Relaxed structures from a DFT study of the Zr vacancy on Si-terminated C49 ZrSi2(021)

They can include metastable forms and reference structures, such as a clean host or a free molecule. Learned potentials proposed many of the starting structures, and made any amorphous part.

A slab (Si108Zr53), relaxed in r2SCAN with the first 54 atoms held:
161
Lattice="16.5951 -8.288 0 0 16.5759 0 0 0 24" pbc="T T F"
Si 11.063 -4.517 6.5
Si 14.751 -4.517 6.5
Si 1.844 3.771 6.5
Si 5.532 3.771 6.5
Si 9.22 3.771 6.5
Si 12.907 3.771 6.5
Si 0 12.059 6.5
Si 3.688 12.059 6.5
Si 7.376 12.059 6.5
Si 1.844 0.32 6.841
Si 5.532 0.319 6.841
Si 9.22 0.319 6.841
Si 12.907 0.319 6.841
Si 0 8.607 6.841
Si 3.688 8.607 6.841
Si 7.376 8.607 6.841
Si 11.063 8.607 6.841
Si 14.751 8.607 6.841
Zr 5.532 -2.416 7.536
Zr 9.22 -2.416 7.536
Zr 12.907 -2.416 7.536
Zr 0 5.872 7.536
Zr 3.688 5.872 7.536
Zr 7.376 5.872 7.536
Zr 11.063 5.872 7.536
Zr 14.751 5.872 7.536
Zr 1.844 14.16 7.536
Zr 12.907 -6.051 7.787
Zr 0 2.237 7.787
Zr 3.688 2.237 7.787
Zr 7.376 2.237 7.787
Zr 11.063 2.237 7.787
Zr 14.751 2.237 7.787
Zr 1.844 10.525 7.787
Zr 5.532 10.525 7.787
Zr 9.22 10.525 7.787
Si 3.688 -0.498 8.482
Si 7.376 -0.498 8.482
Si 11.063 -0.498 8.482
Si 14.751 -0.498 8.482
Si 1.844 7.79 8.482
Si 5.532 7.79 8.482
Si 9.22 7.79 8.482
Si 12.907 7.79 8.482
Si 0 16.078 8.482
Si 11.063 -3.95 8.824
Si 14.751 -3.95 8.824
Si 1.844 4.338 8.824
Si 5.532 4.338 8.824
Si 9.219 4.338 8.824
Si 12.907 4.338 8.824
Si 0 12.626 8.824
Si 3.688 12.626 8.824
Si 7.376 12.626 8.824
Si 14.745 -6.153 9.8
Si 1.844 2.128 9.795
Si 5.538 2.135 9.8
Si 9.223 2.144 9.803
Si 12.919 2.134 9.801
Si 0.02 10.42 9.814
Si 3.668 10.42 9.814
Si 7.364 10.422 9.801
Si 11.059 10.432 9.803
Si 5.536 -1.319 10.139
Si 9.226 -1.319 10.135
Si 12.916 -1.316 10.137
Si 7.367 6.972 10.137
Si 11.057 6.969 10.135
Si 14.747 6.969 10.139
Si 1.844 15.259 10.143
Si 16.584 -1.312 10.164
Si 3.698 6.976 10.164
Zr 12.904 -4.052 10.807
Zr 16.587 -4.074 10.809
Zr 9.228 -4.045 10.802
Zr 3.696 4.215 10.809
Zr 7.379 4.236 10.807
Zr 11.055 4.243 10.802
Zr 14.744 4.24 10.818
Zr 1.844 12.531 10.833
Zr 5.539 12.528 10.818
Zr 16.588 -7.681 11.129
Zr 3.695 0.607 11.129
Zr 7.388 0.614 11.129
Zr 11.071 0.616 11.129
Zr 9.212 8.904 11.129
Zr 12.895 8.902 11.128
Zr 14.78 0.613 11.155
Zr 1.844 8.918 11.238
Zr 5.503 8.901 11.155
Si 1.844 6.136 11.606
Si 7.382 -2.113 11.762
Si 11.065 -2.114 11.761
Si 14.747 -2.116 11.762
Si 5.536 6.172 11.762
Si 9.218 6.175 11.761
Si 12.9 6.175 11.762
Si 16.586 6.179 11.77
Si 3.697 14.467 11.77
Si 12.881 2.76 12.14
Si 7.402 11.048 12.14
Si 14.733 -5.554 12.152
Si 1.844 2.711 12.152
Si 5.55 2.734 12.152
Si 16.573 2.747 12.17
Si 9.223 2.753 12.156
Si 3.71 11.034 12.17
Si 11.06 11.041 12.156
Si 1.844 0.554 13.115
Si 5.556 0.578 13.118
Si 9.236 0.593 13.121
Si 12.906 0.606 13.122
Si 7.378 8.894 13.122
Si 11.047 8.882 13.121
Si 14.727 8.866 13.118
Si 16.517 0.711 13.379
Si 3.766 8.999 13.38
Si 16.445 -3.125 13.488
Si 9.237 -2.966 13.478
Si 12.893 -2.985 13.48
Si 3.839 5.162 13.488
Si 7.39 5.304 13.479
Si 11.046 5.322 13.479
Si 14.727 5.35 13.486
Si 5.556 13.638 13.486
Si 1.844 13.695 13.485
Si 1.845 6.413 13.976
Zr 14.672 2.633 14.137
Zr 5.611 10.921 14.137
Zr 1.844 11.06 14.105
Zr 16.572 -5.798 14.16
Zr 12.89 -5.749 14.175
Zr 3.71 2.49 14.16
Zr 7.393 2.539 14.175
Zr 11.061 2.553 14.174
Zr 9.222 10.841 14.174
Zr 14.662 -1.052 14.327
Zr 5.621 7.236 14.327
Zr 3.709 -0.977 14.37
Zr 7.403 -0.993 14.356
Zr 11.078 -0.995 14.351
Zr 9.205 7.293 14.351
Zr 12.88 7.295 14.356
Zr 16.574 7.311 14.37
Si 1.843 8.547 14.761
Si 7.402 -3.65 14.966
Si 11.053 -3.652 14.991
Si 9.229 4.636 14.991
Si 12.881 4.637 14.966
Si 16.571 4.642 14.962
Si 3.713 12.93 14.962
Si 14.686 -3.678 15.066
Si 1.843 4.382 15.123
Si 5.598 4.61 15.066
Si 1.844 0.79 15.428
Si 5.564 0.787 15.435
Si 9.238 0.798 15.434
Si 12.971 0.808 15.44
Si 7.312 9.096 15.44
Si 11.045 9.086 15.434
Si 14.719 9.075 15.435

A slab (Si108Zr53), relaxed in r2SCAN with the first 54 atoms held:
161
Lattice="16.5951 -8.288 0 0 16.5759 0 0 0 24" pbc="T T F"
Si 11.063 -4.517 6.5
Si 14.751 -4.517 6.5
Si 1.844 3.771 6.5
Si 5.532 3.771 6.5
Si 9.22 3.771 6.5
Si 12.907 3.771 6.5
Si 0 12.059 6.5
Si 3.688 12.059 6.5
Si 7.376 12.059 6.5
Si 1.844 0.32 6.841
Si 5.532 0.319 6.841
Si 9.22 0.319 6.841
Si 12.907 0.319 6.841
Si 0 8.607 6.841
Si 3.688 8.607 6.841
Si 7.376 8.607 6.841
Si 11.063 8.607 6.841
Si 14.751 8.607 6.841
Zr 5.532 -2.416 7.536
Zr 9.22 -2.416 7.536
Zr 12.907 -2.416 7.536
Zr 0 5.872 7.536
Zr 3.688 5.872 7.536
Zr 7.376 5.872 7.536
Zr 11.063 5.872 7.536
Zr 14.751 5.872 7.536
Zr 1.844 14.16 7.536
Zr 12.907 -6.051 7.787
Zr 0 2.237 7.787
Zr 3.688 2.237 7.787
Zr 7.376 2.237 7.787
Zr 11.063 2.237 7.787
Zr 14.751 2.237 7.787
Zr 1.844 10.525 7.787
Zr 5.532 10.525 7.787
Zr 9.22 10.525 7.787
Si 3.688 -0.498 8.482
Si 7.376 -0.498 8.482
Si 11.063 -0.498 8.482
Si 14.751 -0.498 8.482
Si 1.844 7.79 8.482
Si 5.532 7.79 8.482
Si 9.22 7.79 8.482
Si 12.907 7.79 8.482
Si 0 16.078 8.482
Si 11.063 -3.95 8.824
Si 14.751 -3.95 8.824
Si 1.844 4.338 8.824
Si 5.532 4.338 8.824
Si 9.219 4.338 8.824
Si 12.907 4.338 8.824
Si 0 12.626 8.824
Si 3.688 12.626 8.824
Si 7.376 12.626 8.824
Si 14.748 -6.152 9.799
Si 1.844 2.148 9.815
Si 5.54 2.126 9.79
Si 9.224 2.143 9.806
Si 12.91 2.148 9.81
Si 16.586 2.143 9.799
Si 3.691 10.434 9.803
Si 7.365 10.423 9.807
Si 11.06 10.432 9.808
Si 5.531 -1.327 10.144
Si 9.224 -1.325 10.14
Si 12.906 -1.316 10.142
Si 16.569 -1.301 10.138
Si 3.717 6.975 10.14
Si 7.373 6.978 10.138
Si 11.058 6.967 10.141
Si 14.752 6.97 10.142
Si 1.845 15.254 10.151
Zr 9.228 -4.053 10.809
Zr 12.909 -4.044 10.819
Zr 0 4.242 10.831
Zr 3.702 4.213 10.803
Zr 7.379 4.242 10.818
Zr 11.059 4.24 10.813
Zr 14.742 4.25 10.808
Zr 1.836 12.518 10.825
Zr 5.536 12.525 10.822
Zr 0.004 0.616 11.138
Zr 3.686 0.611 11.135
Zr 7.388 0.602 11.127
Zr 11.073 0.611 11.138
Zr 14.753 0.616 11.146
Zr 1.85 8.929 11.103
Zr 9.208 8.897 11.141
Zr 12.899 8.898 11.129
Zr 5.5 8.891 11.168
Si 1.858 6.181 11.565
Si 7.38 -2.125 11.768
Si 11.07 -2.118 11.774
Si 14.776 -2.106 11.804
Si 5.514 6.169 11.797
Si 9.215 6.17 11.776
Si 12.903 6.172 11.77
Si 16.592 6.175 11.776
Si 3.688 14.456 11.784
Si 14.73 -5.559 12.149
Si 5.563 2.705 12.139
Si 16.557 2.745 12.14
Si 7.391 11.032 12.149
Si 1.851 2.735 12.19
Si 9.225 2.747 12.156
Si 12.907 2.761 12.166
Si 3.689 11.038 12.17
Si 11.063 11.037 12.161
Si 5.552 0.542 13.114
Si 9.227 0.586 13.125
Si 12.912 0.598 13.132
Si 0.035 8.852 13.12
Si 7.361 8.864 13.13
Si 11.059 8.874 13.126
Si 14.735 8.855 13.12
Si 1.847 0.581 13.152
Si 3.622 8.93 13.264
Si 3.884 5.176 13.441
Si 9.238 -2.977 13.491
Si 12.918 -2.969 13.505
Si 16.485 -3.019 13.505
Si 7.379 5.316 13.51
Si 11.058 5.321 13.496
Si 14.741 5.317 13.497
Si 1.842 13.618 13.505
Si 5.534 13.606 13.5
Si 1.961 6.454 13.936
Zr 16.513 -5.784 14.149
Zr 3.783 2.475 14.15
Zr 1.795 10.866 14.083
Zr 5.577 10.891 14.132
Zr 12.9 -5.745 14.176
Zr 7.389 2.536 14.168
Zr 11.062 2.552 14.173
Zr 14.756 2.572 14.176
Zr 9.218 10.829 14.169
Zr 3.675 -1.008 14.377
Zr 7.389 -1.015 14.359
Zr 11.071 -0.999 14.368
Zr 14.74 -0.974 14.414
Zr 5.519 7.27 14.412
Zr 9.209 7.293 14.373
Zr 12.901 7.277 14.363
Zr 0.008 15.582 14.371
Si 11.069 -3.662 14.99
Si 9.23 4.63 14.992
Si 12.906 4.604 14.97
Si 16.579 4.624 14.97
Si 3.692 12.863 14.966
Si 7.385 12.886 14.953
Si 14.736 -3.652 15.053
Si 5.578 4.606 15.052
Si 5.549 0.767 15.424
Si 9.224 0.789 15.437
Si 12.926 0.816 15.445
Si 2.7 8.225 15.351
Si 0.252 8.899 15.417
Si 7.297 9.083 15.444
Si 11.06 9.08 15.438
Si 14.743 9.072 15.43
Si 1.843 0.909 15.462

A slab (Si108Zr53), relaxed in r2SCAN with the first 54 atoms held:
161
Lattice="16.5951 -8.288 0 0 16.5759 0 0 0 24" pbc="T T F"
Si 11.063 -4.517 6.5
Si 14.751 -4.517 6.5
Si 1.844 3.771 6.5
Si 5.532 3.771 6.5
Si 9.22 3.771 6.5
Si 12.907 3.771 6.5
Si 0 12.059 6.5
Si 3.688 12.059 6.5
Si 7.376 12.059 6.5
Si 1.844 0.32 6.841
Si 5.532 0.319 6.841
Si 9.22 0.319 6.841
Si 12.907 0.319 6.841
Si 0 8.607 6.841
Si 3.688 8.607 6.841
Si 7.376 8.607 6.841
Si 11.063 8.607 6.841
Si 14.751 8.607 6.841
Zr 5.532 -2.416 7.536
Zr 9.22 -2.416 7.536
Zr 12.907 -2.416 7.536
Zr 0 5.872 7.536
Zr 3.688 5.872 7.536
Zr 7.376 5.872 7.536
Zr 11.063 5.872 7.536
Zr 14.751 5.872 7.536
Zr 1.844 14.16 7.536
Zr 12.907 -6.051 7.787
Zr 0 2.237 7.787
Zr 3.688 2.237 7.787
Zr 7.376 2.237 7.787
Zr 11.063 2.237 7.787
Zr 14.751 2.237 7.787
Zr 1.844 10.525 7.787
Zr 5.532 10.525 7.787
Zr 9.22 10.525 7.787
Si 3.688 -0.498 8.482
Si 7.376 -0.498 8.482
Si 11.063 -0.498 8.482
Si 14.751 -0.498 8.482
Si 1.844 7.79 8.482
Si 5.532 7.79 8.482
Si 9.22 7.79 8.482
Si 12.907 7.79 8.482
Si 0 16.078 8.482
Si 11.063 -3.95 8.824
Si 14.751 -3.95 8.824
Si 1.844 4.338 8.824
Si 5.532 4.338 8.824
Si 9.219 4.338 8.824
Si 12.907 4.338 8.824
Si 0 12.626 8.824
Si 3.688 12.626 8.824
Si 7.376 12.626 8.824
Si 14.749 -6.154 9.803
Si 1.843 2.136 9.801
Si 5.528 2.147 9.813
Si 9.219 2.143 9.81
Si 12.91 2.137 9.804
Si 0.003 10.432 9.81
Si 3.699 10.43 9.789
Si 7.372 10.424 9.803
Si 11.064 10.432 9.808
Si 5.529 -1.321 10.143
Si 9.219 -1.32 10.141
Si 12.908 -1.32 10.139
Si 16.593 -1.31 10.145
Si 7.368 6.97 10.14
Si 11.06 6.962 10.142
Si 14.752 6.961 10.143
Si 1.845 15.247 10.149
Si 3.691 6.992 10.163
Zr 12.908 -4.052 10.816
Zr 16.591 -4.056 10.813
Zr 9.229 -4.048 10.808
Zr 7.373 4.238 10.814
Zr 11.058 4.234 10.81
Zr 14.74 4.237 10.81
Zr 3.672 4.26 10.84
Zr 1.853 12.515 10.822
Zr 5.539 12.527 10.812
Zr 16.593 -7.687 11.133
Zr 3.686 0.609 11.135
Zr 7.374 0.614 11.136
Zr 11.07 0.608 11.139
Zr 14.77 0.609 11.146
Zr 9.218 8.9 11.132
Zr 12.902 8.894 11.132
Zr 1.87 8.95 11.12
Zr 5.514 8.911 11.154
Si 1.818 6.2 11.746
Si 7.377 -2.116 11.767
Si 11.067 -2.116 11.772
Si 14.75 -2.115 11.758
Si 5.538 6.187 11.766
Si 9.219 6.169 11.766
Si 12.904 6.163 11.766
Si 0.002 14.45 11.771
Si 3.692 14.451 11.775
Si 3.717 10.982 12.139
Si 7.397 11.045 12.143
Si 14.742 -5.569 12.155
Si 1.834 2.713 12.159
Si 9.216 2.749 12.164
Si 12.895 2.741 12.154
Si 5.524 2.754 12.165
Si 16.579 2.791 12.167
Si 11.066 11.033 12.162
Si 1.844 0.556 13.129
Si 5.527 0.591 13.131
Si 9.22 0.585 13.126
Si 12.919 0.571 13.124
Si 14.741 8.846 13.124
Si 0.035 8.933 13.133
Si 7.381 8.889 13.12
Si 11.058 8.87 13.126
Si 3.66 8.934 13.337
Si 16.456 -3.147 13.47
Si 9.232 -2.971 13.492
Si 12.905 -2.981 13.501
Si 3.692 5.289 13.512
Si 7.366 5.312 13.49
Si 11.05 5.305 13.492
Si 14.743 5.298 13.494
Si 1.852 13.596 13.5
Si 5.533 13.605 13.485
Zr 14.719 2.565 14.143
Zr 1.847 10.858 14.105
Zr 5.57 10.877 14.121
Zr 12.9 -5.757 14.18
Zr 16.573 -5.806 14.176
Zr 3.679 2.55 14.177
Zr 7.374 2.543 14.176
Zr 11.062 2.533 14.174
Si 1.575 6.692 14.185
Zr 9.221 10.83 14.175
Zr 5.587 7.267 14.321
Zr 3.691 -1.014 14.368
Zr 7.377 -1.004 14.361
Zr 11.068 -1 14.371
Zr 14.787 -1.021 14.363
Zr 9.204 7.286 14.359
Zr 12.894 7.266 14.359
Zr 16.592 7.254 14.362
Si 7.381 -3.678 14.953
Si 11.063 -3.666 14.988
Si 1.772 4.503 15.048
Si 5.526 4.641 15.014
Si 9.213 4.624 14.987
Si 12.899 4.586 14.961
Si 16.589 4.559 14.96
Si 3.7 12.851 14.962
Si 14.688 -3.673 15.058
Si 1.842 0.773 15.442
Si 5.523 0.793 15.443
Si 9.213 0.791 15.438
Si 12.971 0.776 15.438
Si 0.571 8.554 15.36
Si 14.738 9.045 15.439
Si 7.308 9.092 15.438
Si 11.059 9.07 15.438

A slab (Si108Zr53), relaxed in r2SCAN with the first 54 atoms held:
161
Lattice="16.5951 -8.288 0 0 16.5759 0 0 0 24" pbc="T T F"
Si 11.063 -4.517 6.5
Si 14.751 -4.517 6.5
Si 1.844 3.771 6.5
Si 5.532 3.771 6.5
Si 9.22 3.771 6.5
Si 12.907 3.771 6.5
Si 0 12.059 6.5
Si 3.688 12.059 6.5
Si 7.376 12.059 6.5
Si 1.844 0.32 6.841
Si 5.532 0.319 6.841
Si 9.22 0.319 6.841
Si 12.907 0.319 6.841
Si 0 8.607 6.841
Si 3.688 8.607 6.841
Si 7.376 8.607 6.841
Si 11.063 8.607 6.841
Si 14.751 8.607 6.841
Zr 5.532 -2.416 7.536
Zr 9.22 -2.416 7.536
Zr 12.907 -2.416 7.536
Zr 0 5.872 7.536
Zr 3.688 5.872 7.536
Zr 7.376 5.872 7.536
Zr 11.063 5.872 7.536
Zr 14.751 5.872 7.536
Zr 1.844 14.16 7.536
Zr 12.907 -6.051 7.787
Zr 0 2.237 7.787
Zr 3.688 2.237 7.787
Zr 7.376 2.237 7.787
Zr 11.063 2.237 7.787
Zr 14.751 2.237 7.787
Zr 1.844 10.525 7.787
Zr 5.532 10.525 7.787
Zr 9.22 10.525 7.787
Si 3.688 -0.498 8.482
Si 7.376 -0.498 8.482
Si 11.063 -0.498 8.482
Si 14.751 -0.498 8.482
Si 1.844 7.79 8.482
Si 5.532 7.79 8.482
Si 9.22 7.79 8.482
Si 12.907 7.79 8.482
Si 0 16.078 8.482
Si 11.063 -3.95 8.824
Si 14.751 -3.95 8.824
Si 1.844 4.338 8.824
Si 5.532 4.338 8.824
Si 9.219 4.338 8.824
Si 12.907 4.338 8.824
Si 0 12.626 8.824
Si 3.688 12.626 8.824
Si 7.376 12.626 8.824
Si 14.755 -6.144 9.808
Si 1.845 2.137 9.802
Si 5.532 2.137 9.797
Si 9.212 2.148 9.812
Si 12.903 2.147 9.809
Si 0.005 10.432 9.815
Si 3.693 10.424 9.812
Si 7.383 10.428 9.791
Si 11.058 10.423 9.804
Si 9.214 -1.324 10.145
Si 12.903 -1.321 10.141
Si 16.58 -1.314 10.133
Si 3.677 6.984 10.113
Si 7.388 6.983 10.135
Si 11.063 6.972 10.138
Si 14.753 6.964 10.142
Si 1.847 15.249 10.145
Si 5.532 -1.334 10.153
Zr 9.218 -4.057 10.815
Zr 12.914 -4.048 10.808
Zr -0.002 4.239 10.816
Zr 11.063 4.239 10.812
Zr 14.749 4.239 10.814
Zr 3.694 4.259 10.814
Zr 7.363 4.262 10.839
Zr 1.845 12.521 10.813
Zr 5.53 12.498 10.834
Zr 0.003 0.612 11.135
Zr 3.689 0.61 11.142
Zr 7.37 0.612 11.143
Zr 11.057 0.615 11.135
Zr 14.75 0.618 11.132
Zr 5.556 8.912 11.123
Zr 12.909 8.903 11.131
Zr 1.855 8.901 11.154
Zr 9.204 8.907 11.153
Si 1.813 6.191 11.721
Si 5.535 6.229 11.749
Si 7.37 -2.127 11.777
Si 11.057 -2.118 11.766
Si 14.743 -2.113 11.766
Si 9.238 6.191 11.756
Si 12.913 6.172 11.765
Si 3.693 14.448 11.774
Si 0.006 14.455 11.768
Si 11.081 -5.529 12.144
Si 5.53 2.722 12.148
Si 7.391 10.946 12.147
Si 14.754 -5.541 12.163
Si 1.841 2.737 12.157
Si 9.216 2.751 12.166
Si 12.903 2.754 12.162
Si 3.671 10.968 12.171
Si -0.001 11.057 12.172
Si 1.848 0.583 13.132
Si 5.533 0.586 13.146
Si 9.213 0.589 13.136
Si 12.899 0.593 13.128
Si 16.57 0.613 13.133
Si 11.074 8.893 13.118
Si 14.754 8.872 13.127
Si 3.815 8.742 13.154
Si 7.321 8.869 13.328
Si 3.576 5.296 13.369
Si 9.211 -2.979 13.485
Si 12.911 -2.98 13.495
Si 16.558 -2.984 13.517
Si 11.068 5.316 13.491
Si 14.75 5.316 13.498
Si 7.383 5.416 13.476
Si 1.843 13.575 13.498
Si 5.53 13.588 13.497
Zr 5.525 10.851 14.121
Zr 9.251 10.87 14.118
Zr 16.582 -5.76 14.188
Zr 12.908 -5.747 14.172
Zr 11.064 2.546 14.174
Zr 3.674 2.576 14.173
Zr 7.381 2.58 14.187
Zr 14.737 2.55 14.18
Zr 1.848 10.791 14.188
Zr 1.769 7.285 14.307
Zr 9.291 7.277 14.32
Zr 3.689 -1.014 14.362
Zr 7.369 -1.011 14.37
Zr 11.056 -1.006 14.358
Zr 14.735 -1.007 14.358
Zr 12.902 7.294 14.36
Zr 0.001 15.556 14.364
Si 5.469 4.757 14.833
Si 11.052 -3.684 14.954
Si 14.736 -3.672 15.007
Si 1.857 4.612 14.974
Si 9.187 4.643 14.954
Si 12.908 4.635 14.992
Si 0.006 12.886 14.983
Si 3.681 12.874 14.977
Si 7.381 12.854 14.967
Si 1.853 0.788 15.439
Si 9.205 0.81 15.442
Si 12.892 0.793 15.441
Si 4.144 6.61 15.36
Si 11.002 9.101 15.438
Si 14.75 9.072 15.441
Si 5.53 0.814 15.457
Si 16.566 0.797 15.454
Si 3.861 8.983 15.48

A slab (Si108Zr53), relaxed in r2SCAN with the first 54 atoms held:
161
Lattice="16.5951 -8.288 0 0 16.5759 0 0 0 24" pbc="T T F"
Si 11.063 -4.517 6.5
Si 14.751 -4.517 6.5
Si 1.844 3.771 6.5
Si 5.532 3.771 6.5
Si 9.22 3.771 6.5
Si 12.907 3.771 6.5
Si 0 12.059 6.5
Si 3.688 12.059 6.5
Si 7.376 12.059 6.5
Si 1.844 0.32 6.841
Si 5.532 0.319 6.841
Si 9.22 0.319 6.841
Si 12.907 0.319 6.841
Si 0 8.607 6.841
Si 3.688 8.607 6.841
Si 7.376 8.607 6.841
Si 11.063 8.607 6.841
Si 14.751 8.607 6.841
Zr 5.532 -2.416 7.536
Zr 9.22 -2.416 7.536
Zr 12.907 -2.416 7.536
Zr 0 5.872 7.536
Zr 3.688 5.872 7.536
Zr 7.376 5.872 7.536
Zr 11.063 5.872 7.536
Zr 14.751 5.872 7.536
Zr 1.844 14.16 7.536
Zr 12.907 -6.051 7.787
Zr 0 2.237 7.787
Zr 3.688 2.237 7.787
Zr 7.376 2.237 7.787
Zr 11.063 2.237 7.787
Zr 14.751 2.237 7.787
Zr 1.844 10.525 7.787
Zr 5.532 10.525 7.787
Zr 9.22 10.525 7.787
Si 3.688 -0.498 8.482
Si 7.376 -0.498 8.482
Si 11.063 -0.498 8.482
Si 14.751 -0.498 8.482
Si 1.844 7.79 8.482
Si 5.532 7.79 8.482
Si 9.22 7.79 8.482
Si 12.907 7.79 8.482
Si 0 16.078 8.482
Si 11.063 -3.95 8.824
Si 14.751 -3.95 8.824
Si 1.844 4.338 8.824
Si 5.532 4.338 8.824
Si 9.219 4.338 8.824
Si 12.907 4.338 8.824
Si 0 12.626 8.824
Si 3.688 12.626 8.824
Si 7.376 12.626 8.824
Si 14.746 -6.155 9.797
Si 1.841 2.135 9.802
Si 5.529 2.148 9.814
Si 9.223 2.134 9.798
Si 12.914 2.146 9.812
Si 0.008 10.434 9.815
Si 3.677 10.441 9.798
Si 7.382 10.443 9.798
Si 11.052 10.431 9.809
Si 5.53 -1.324 10.148
Si 9.219 -1.323 10.144
Si 12.903 -1.321 10.14
Si 16.574 -1.307 10.125
Si 3.677 6.979 10.122
Si 7.386 6.977 10.116
Si 11.066 6.972 10.134
Si 14.748 6.965 10.147
Si 1.845 15.257 10.147
Zr 12.905 -4.053 10.816
Zr 9.215 -4.045 10.813
Zr 16.584 -4.045 10.815
Zr 3.693 4.238 10.817
Zr 7.38 4.24 10.804
Zr 11.071 4.241 10.813
Zr 14.752 4.238 10.816
Zr 1.844 12.529 10.816
Zr 5.528 12.512 10.822
Zr 16.59 -7.677 11.138
Zr 3.692 0.62 11.143
Zr 7.371 0.619 11.137
Zr 11.072 0.607 11.129
Zr 14.765 0.61 11.144
Zr 1.859 8.897 11.144
Zr 5.533 8.925 11.06
Zr 9.197 8.899 11.142
Zr 12.887 8.893 11.134
Si 7.371 -2.117 11.774
Si 11.062 -2.121 11.771
Si 14.741 -2.113 11.767
Si 1.856 6.164 11.792
Si 9.209 6.167 11.777
Si 12.903 6.165 11.779
Si 0.006 14.457 11.772
Si 3.688 14.46 11.78
Si 5.582 6.238 11.911
Si 14.729 -5.567 12.138
Si 9.236 2.74 12.142
Si 3.674 10.966 12.147
Si 7.379 10.971 12.148
Si 1.833 2.753 12.161
Si 5.536 2.76 12.19
Si 12.915 2.753 12.166
Si 0.009 11.033 12.171
Si 11.048 11.039 12.162
Si 1.843 0.593 13.133
Si 9.228 0.571 13.115
Si 12.91 0.586 13.127
Si 3.818 8.743 13.136
Si 7.236 8.747 13.128
Si 14.725 8.844 13.117
Si 0.039 8.853 13.138
Si 11.036 8.867 13.125
Si 5.534 0.602 13.154
Si 7.473 5.341 13.349
Si 3.684 5.381 13.278
Si 9.216 -2.98 13.497
Si 12.908 -2.976 13.504
Si 16.545 -2.942 13.453
Si 11.031 5.308 13.516
Si 14.738 5.311 13.503
Si 1.84 13.608 13.497
Si 5.529 13.604 13.495
Zr 7.461 2.53 14.146
Zr 5.523 10.822 14.128
Zr 16.537 -5.765 14.152
Zr 12.891 -5.747 14.158
Zr 11.067 2.538 14.161
Zr 14.757 2.541 14.18
Zr 3.636 2.567 14.188
Zr 1.854 10.841 14.161
Zr 9.199 10.835 14.15
Zr 3.701 -0.983 14.377
Zr 7.358 -0.998 14.367
Zr 11.062 -1.014 14.362
Zr 14.76 -0.992 14.376
Zr 1.915 7.281 14.422
Zr 9.175 7.314 14.423
Zr 12.879 7.28 14.374
Zr 16.59 7.284 14.363
Si 7.38 -3.674 14.97
Si 11.049 -3.688 14.969
Si 14.767 -3.668 14.991
Si 1.643 4.457 14.967
Si 9.125 4.648 15.01
Si 12.896 4.618 14.99
Si 0.006 12.896 14.973
Si 3.68 12.912 14.967
Si 1.836 0.812 15.441
Si 9.22 0.789 15.424
Si 12.9 0.792 15.439
Si 7.161 8.924 15.411
Si 3.882 8.973 15.417
Si 0.045 9.072 15.445
Si 11.024 9.09 15.433
Si 14.728 9.069 15.43
Si 5.546 0.924 15.462
Si 3.73 5.203 15.596
